Relaxed structures from a DFT study of cyclo[C(CH2CH3)CH2CH2CHCH] adsorbed on Ni-terminated δ-Ni2Si(100) (axes b < a < c)

They can include metastable forms and reference structures, such as a clean host or a free molecule. Learned potentials proposed many of the starting structures, and made any amorphous part.

A slab (C7H11Ni48Si24), relaxed in rev-vdW-DF2 with the first 32 atoms held:
90
Lattice="10.2355 0 0 -0.551 10.2207 0 0 0 25" pbc="T T F"
Ni 0.311 1.679 6
Ni 7.85 4.234 6
Ni 5.154 6.789 6
Ni 2.457 9.344 6
Ni 4.737 0.949 6.646
Ni 2.041 3.504 6.646
Ni 9.58 6.059 6.646
Ni 6.883 8.614 6.646
Si 9.008 0.055 6.872
Si 6.311 2.61 6.872
Si 3.615 5.165 6.872
Si 0.918 7.72 6.872
Si 2.542 1.332 7.232
Si -0.155 3.887 7.232
Si 7.384 6.443 7.232
Si 4.687 8.998 7.232
Ni 8.507 2.226 7.459
Ni 5.81 4.782 7.459
Ni 3.114 7.337 7.459
Ni 0.417 9.892 7.459
Ni 6.777 0.401 8.104
Ni 4.081 2.956 8.104
Ni 1.384 5.511 8.104
Ni 8.923 8.067 8.104
Ni 0.762 2.154 8.508
Ni 8.3 4.709 8.508
Ni 5.604 7.264 8.508
Ni 2.907 9.819 8.508
Ni 9.268 0.329 9.154
Ni 6.571 2.884 9.154
Ni 3.874 5.439 9.154
Ni 1.178 7.994 9.154
Si 4.989 1.227 9.331
Si 7.137 8.88 9.26
Si 2.299 3.782 9.352
Si 9.845 6.326 9.362
Si 8.732 2.47 9.777
Si 6.03 5.02 9.792
Si 3.333 7.571 9.799
Si 0.646 10.129 9.779
Ni 2.773 1.585 9.923
Ni 0.082 4.133 9.938
Ni 7.621 6.688 9.904
Ni 4.914 9.244 9.889
Ni 1.801 5.95 10.542
Ni 7.16 0.853 10.575
Ni 4.493 3.393 10.556
Ni 9.37 8.468 10.564
Ni 0.361 1.731 11.04
Ni 7.899 4.29 11.026
Ni 2.498 9.399 11.039
Ni 5.176 6.816 11.076
Ni 6.855 8.605 11.456
Ni 4.735 0.911 11.566
Ni 2.038 3.499 11.588
Ni 9.54 6.065 11.606
Si 8.978 0.038 11.948
Si 2.528 1.32 12.24
Ni 8.491 2.236 12.209
Si 6.25 2.506 12.232
Ni 5.793 4.729 12.229
Si 7.348 6.425 12.21
Ni 3.054 7.329 12.232
Si 4.68 8.982 12.2
Ni 0.399 9.862 12.22
Si -0.156 3.891 12.27
Si 3.559 5.114 12.318
Si 0.795 7.65 12.32
Ni 4.057 2.908 12.921
Ni 1.349 5.487 12.914
Ni 6.811 0.327 13.012
Ni 8.693 8.13 12.98
H 5.965 7.345 14.386
H 4.448 2.005 14.614
C 7.706 8.688 14.66
C 7.425 10.129 14.724
H 8.78 0.647 14.774
C 6.64 0.193 15.09
C 6.425 7.985 15.154
H 8.65 8.392 15.168
H 4.426 8.952 15.196
H 6.853 2.321 15.334
C 5.447 9.115 15.573
C 6.245 1.497 15.744
C 4.765 1.859 15.68
H 6.66 7.318 15.999
H 4.119 1.059 16.071
H 4.552 2.785 16.23
H 5.368 9.175 16.677
H 6.517 1.409 16.817

A slab (C7H11Ni48Si24), relaxed in rev-vdW-DF2 with the first 32 atoms held:
90
Lattice="10.2355 0 0 -0.551 10.2207 0 0 0 25" pbc="T T F"
Ni 0.311 1.679 6
Ni 7.85 4.234 6
Ni 5.154 6.789 6
Ni 2.457 9.344 6
Ni 4.737 0.949 6.646
Ni 2.041 3.504 6.646
Ni 9.58 6.059 6.646
Ni 6.883 8.614 6.646
Si 9.008 0.055 6.872
Si 6.311 2.61 6.872
Si 3.615 5.165 6.872
Si 0.918 7.72 6.872
Si 2.542 1.332 7.232
Si -0.155 3.887 7.232
Si 7.384 6.443 7.232
Si 4.687 8.998 7.232
Ni 8.507 2.226 7.459
Ni 5.81 4.782 7.459
Ni 3.114 7.337 7.459
Ni 0.417 9.892 7.459
Ni 6.777 0.401 8.104
Ni 4.081 2.956 8.104
Ni 1.384 5.511 8.104
Ni 8.923 8.067 8.104
Ni 0.762 2.154 8.508
Ni 8.3 4.709 8.508
Ni 5.604 7.264 8.508
Ni 2.907 9.819 8.508
Ni 9.268 0.329 9.154
Ni 6.571 2.884 9.154
Ni 3.874 5.439 9.154
Ni 1.178 7.994 9.154
Si 9.841 6.321 9.29
Si 7.132 8.893 9.324
Si 4.989 1.23 9.353
Si 2.308 3.768 9.359
Si 0.655 10.146 9.726
Si 8.744 2.469 9.793
Si 6.039 5.024 9.789
Si 3.351 7.584 9.784
Ni 0.085 4.124 9.929
Ni 7.631 6.704 9.893
Ni 4.915 9.252 9.935
Ni 2.774 1.578 9.952
Ni 7.169 0.868 10.52
Ni 4.502 3.404 10.543
Ni 1.838 5.913 10.526
Ni 9.364 8.564 10.62
Ni 7.89 4.29 11.05
Ni 5.226 6.842 11.04
Ni 0.355 1.605 11.088
Ni 2.396 9.389 11.073
Ni 9.562 6.059 11.505
Ni 4.7 0.908 11.586
Ni 1.991 3.465 11.597
Ni 6.891 8.591 11.554
Si 0.893 7.677 11.982
Si 8.957 0.015 12.082
Ni 8.47 2.219 12.212
Ni 5.781 4.763 12.225
Si 7.397 6.431 12.216
Ni 3.12 7.299 12.184
Si 2.507 1.29 12.279
Si 6.225 2.54 12.284
Si -0.187 3.886 12.261
Si 3.533 5.072 12.305
Si 4.682 8.976 12.268
Ni 0.362 9.818 12.615
Ni 6.762 0.361 12.859
Ni 4.031 2.903 12.902
Ni 1.325 5.519 12.871
Ni 8.929 7.973 13.034
H 0.822 6.391 14.619
C 0.033 9.453 14.622
H 6.328 7.232 14.718
H 2.036 8.482 14.655
H 0.645 0.303 14.869
C 8.982 8.8 14.884
H 8.049 9.348 15.029
C 9.15 7.418 15.108
H 8.19 5.503 15.161
C 1.094 8.522 15.221
C 0.396 7.147 15.336
C 8.134 6.471 15.691
C 6.694 6.975 15.724
H 6.025 6.203 16.131
H 1.343 8.895 16.232
H 0.544 6.689 16.33
H 6.598 7.872 16.354
H 8.461 6.247 16.727

A slab (C7H11Ni48Si24), relaxed in rev-vdW-DF2 with the first 32 atoms held:
90
Lattice="10.2355 0 0 -0.551 10.2207 0 0 0 25" pbc="T T F"
Ni 0.311 1.679 6
Ni 7.85 4.234 6
Ni 5.154 6.789 6
Ni 2.457 9.344 6
Ni 4.737 0.949 6.646
Ni 2.041 3.504 6.646
Ni 9.58 6.059 6.646
Ni 6.883 8.614 6.646
Si 9.008 0.055 6.872
Si 6.311 2.61 6.872
Si 3.615 5.165 6.872
Si 0.918 7.72 6.872
Si 2.542 1.332 7.232
Si -0.155 3.887 7.232
Si 7.384 6.443 7.232
Si 4.687 8.998 7.232
Ni 8.507 2.226 7.459
Ni 5.81 4.782 7.459
Ni 3.114 7.337 7.459
Ni 0.417 9.892 7.459
Ni 6.777 0.401 8.104
Ni 4.081 2.956 8.104
Ni 1.384 5.511 8.104
Ni 8.923 8.067 8.104
Ni 0.762 2.154 8.508
Ni 8.3 4.709 8.508
Ni 5.604 7.264 8.508
Ni 2.907 9.819 8.508
Ni 9.268 0.329 9.154
Ni 6.571 2.884 9.154
Ni 3.874 5.439 9.154
Ni 1.178 7.994 9.154
Si 4.992 1.217 9.256
Si 2.292 3.785 9.345
Si 9.839 6.334 9.346
Si 7.151 8.881 9.357
Si 8.741 2.462 9.777
Si 6.037 5.027 9.775
Si 3.341 7.575 9.789
Si 0.636 10.13 9.794
Ni 2.776 1.585 9.881
Ni 0.082 4.139 9.935
Ni 7.622 6.688 9.933
Ni 4.923 9.246 9.899
Ni 1.809 5.961 10.539
Ni 9.342 8.505 10.54
Ni 7.217 0.794 10.586
Ni 4.458 3.43 10.592
Ni 0.373 1.742 11.036
Ni 7.903 4.288 11.039
Ni 5.198 6.842 11.034
Ni 2.464 9.364 11.066
Ni 4.714 0.939 11.461
Ni 2.065 3.461 11.595
Ni 9.58 6.053 11.578
Ni 6.843 8.609 11.602
Si 6.302 2.598 11.909
Si 2.535 1.273 12.17
Ni 8.521 2.199 12.199
Ni 5.792 4.785 12.218
Si 3.559 5.088 12.23
Ni 3.103 7.305 12.244
Si 4.654 9.005 12.199
Ni 0.344 9.883 12.243
Si -0.144 3.887 12.263
Si 7.385 6.439 12.261
Si 0.867 7.674 12.298
Si 8.329 10.19 12.343
Ni 1.363 5.484 12.897
Ni 8.896 8.026 12.907
Ni 6.647 0.496 13.005
Ni 4.181 2.808 13.037
H 3.169 3.204 14.327
H 6.614 3.9 14.532
C 5.593 0.847 14.8
C 5.168 2.245 14.785
H 8.433 2.378 14.783
H 4.883 0.024 14.891
C 6.985 0.735 15.012
H 2.708 0.788 15.085
C 3.795 2.683 15.191
C 6.379 3.079 15.231
C 7.559 2.09 15.392
H 6.892 10.029 15.366
C 2.851 1.633 15.774
H 3.886 3.559 15.855
H 1.861 2.072 15.966
H 6.136 3.559 16.195
H 7.905 2.062 16.441
H 3.252 1.245 16.723

A slab (C7H11Ni48Si24), relaxed in rev-vdW-DF2 with the first 32 atoms held:
90
Lattice="10.2355 0 0 -0.551 10.2207 0 0 0 25" pbc="T T F"
Ni 0.311 1.679 6
Ni 7.85 4.234 6
Ni 5.154 6.789 6
Ni 2.457 9.344 6
Ni 4.737 0.949 6.646
Ni 2.041 3.504 6.646
Ni 9.58 6.059 6.646
Ni 6.883 8.614 6.646
Si 9.008 0.055 6.872
Si 6.311 2.61 6.872
Si 3.615 5.165 6.872
Si 0.918 7.72 6.872
Si 2.542 1.332 7.232
Si -0.155 3.887 7.232
Si 7.384 6.443 7.232
Si 4.687 8.998 7.232
Ni 8.507 2.226 7.459
Ni 5.81 4.782 7.459
Ni 3.114 7.337 7.459
Ni 0.417 9.892 7.459
Ni 6.777 0.401 8.104
Ni 4.081 2.956 8.104
Ni 1.384 5.511 8.104
Ni 8.923 8.067 8.104
Ni 0.762 2.154 8.508
Ni 8.3 4.709 8.508
Ni 5.604 7.264 8.508
Ni 2.907 9.819 8.508
Ni 9.268 0.329 9.154
Ni 6.571 2.884 9.154
Ni 3.874 5.439 9.154
Ni 1.178 7.994 9.154
Si 4.992 1.226 9.311
Si 2.296 3.783 9.342
Si 9.842 6.33 9.343
Si 7.149 8.881 9.323
Si 8.729 2.459 9.789
Si 6.036 5.029 9.785
Si 3.339 7.572 9.79
Si 0.651 10.13 9.786
Ni 2.773 1.585 9.917
Ni 0.077 4.132 9.923
Ni 7.623 6.687 9.931
Ni 4.927 9.247 9.885
Ni 4.484 3.416 10.535
Ni 1.803 5.957 10.539
Ni 9.36 8.5 10.528
Ni 7.186 0.823 10.603
Ni 0.343 1.707 11.048
Ni 7.878 4.263 11.053
Ni 5.198 6.843 11.054
Ni 2.502 9.383 11.052
Ni 4.726 0.924 11.532
Ni 2.017 3.483 11.574
Ni 9.558 6.034 11.573
Ni 6.864 8.611 11.551
Si 6.245 2.558 12.11
Si 2.527 1.314 12.238
Ni 8.476 2.183 12.225
Si -0.176 3.865 12.242
Ni 5.772 4.768 12.227
Ni 3.092 7.307 12.228
Si 4.679 8.989 12.191
Ni 0.404 9.853 12.229
Si 8.406 10.197 12.168
Si 3.534 5.092 12.311
Si 7.365 6.432 12.261
Si 0.856 7.637 12.293
Ni 4.054 2.907 12.883
Ni 1.336 5.464 12.907
Ni 8.888 8.03 12.877
Ni 6.699 0.36 13.081
H 9.343 2.039 14.648
H 4.662 2.167 14.609
H 3.233 10.133 14.592
H 5.415 8.433 14.739
C 5.358 9.523 14.7
C 7.06 0.111 15.036
H 7.235 3.466 14.982
C 4.676 0.024 15.225
C 6.64 1.44 15.231
H 7.525 9.964 15.176
C 5.141 1.486 15.377
C 8.988 2.36 15.643
C 7.484 2.606 15.634
H 9.532 3.278 15.905
H 3.872 9.825 16.216
H 4.859 1.933 16.345
H 9.267 1.578 16.366
H 7.148 2.916 16.644

A slab (C7H11Ni48Si24), relaxed in rev-vdW-DF2 with the first 32 atoms held:
90
Lattice="10.2355 0 0 -0.551 10.2207 0 0 0 25" pbc="T T F"
Ni 0.311 1.679 6
Ni 7.85 4.234 6
Ni 5.154 6.789 6
Ni 2.457 9.344 6
Ni 4.737 0.949 6.646
Ni 2.041 3.504 6.646
Ni 9.58 6.059 6.646
Ni 6.883 8.614 6.646
Si 9.008 0.055 6.872
Si 6.311 2.61 6.872
Si 3.615 5.165 6.872
Si 0.918 7.72 6.872
Si 2.542 1.332 7.232
Si -0.155 3.887 7.232
Si 7.384 6.443 7.232
Si 4.687 8.998 7.232
Ni 8.507 2.226 7.459
Ni 5.81 4.782 7.459
Ni 3.114 7.337 7.459
Ni 0.417 9.892 7.459
Ni 6.777 0.401 8.104
Ni 4.081 2.956 8.104
Ni 1.384 5.511 8.104
Ni 8.923 8.067 8.104
Ni 0.762 2.154 8.508
Ni 8.3 4.709 8.508
Ni 5.604 7.264 8.508
Ni 2.907 9.819 8.508
Ni 9.268 0.329 9.154
Ni 6.571 2.884 9.154
Ni 3.874 5.439 9.154
Ni 1.178 7.994 9.154
Si 4.994 1.209 9.248
Si 2.291 3.785 9.33
Si 9.838 6.338 9.354
Si 7.147 8.881 9.367
Si 8.736 2.465 9.779
Si 6.033 5.023 9.781
Si 3.337 7.574 9.792
Si 0.638 10.126 9.797
Ni 2.775 1.583 9.877
Ni 0.074 4.141 9.924
Ni 7.619 6.689 9.94
Ni 4.923 9.238 9.916
Ni 9.336 8.507 10.542
Ni 7.221 0.804 10.552
Ni 4.461 3.403 10.583
Ni 1.797 5.949 10.556
Ni 0.357 1.733 11.028
Ni 7.895 4.284 11.043
Ni 5.212 6.84 11.035
Ni 2.481 9.373 11.076
Ni 4.72 0.936 11.44
Ni 2.031 3.468 11.563
Ni 9.573 6.05 11.589
Ni 6.838 8.63 11.615
Si 6.285 2.593 11.963
Si 2.521 1.302 12.169
Ni 8.505 2.199 12.209
Ni 5.784 4.778 12.225
Si 3.552 5.051 12.244
Ni 3.107 7.286 12.219
Si 4.654 9.001 12.238
Ni 0.354 9.879 12.231
Si -0.157 3.881 12.253
Si 7.376 6.443 12.269
Si 0.866 7.668 12.298
Si 8.339 10.203 12.349
Ni 1.366 5.473 12.923
Ni 8.889 8.034 12.913
Ni 6.622 0.512 12.976
Ni 4.112 2.819 12.997
H 3.757 0.723 14.643
H 7.283 3.008 14.601
C 5.919 1.272 14.724
C 4.482 1.54 14.686
H 2.157 4.989 14.663
C 4.144 2.857 15.073
H 6.184 0.317 15.216
H 2.018 2.552 15.194
H 5.581 4.532 15.24
C 6.572 2.544 15.302
C 5.405 3.518 15.63
C 2.793 3.165 15.684
C 2.359 4.626 15.705
H 3.135 5.293 16.108
H 7.157 2.291 16.201
H 1.438 4.762 16.288
H 2.842 2.82 16.738
H 5.278 3.618 16.727
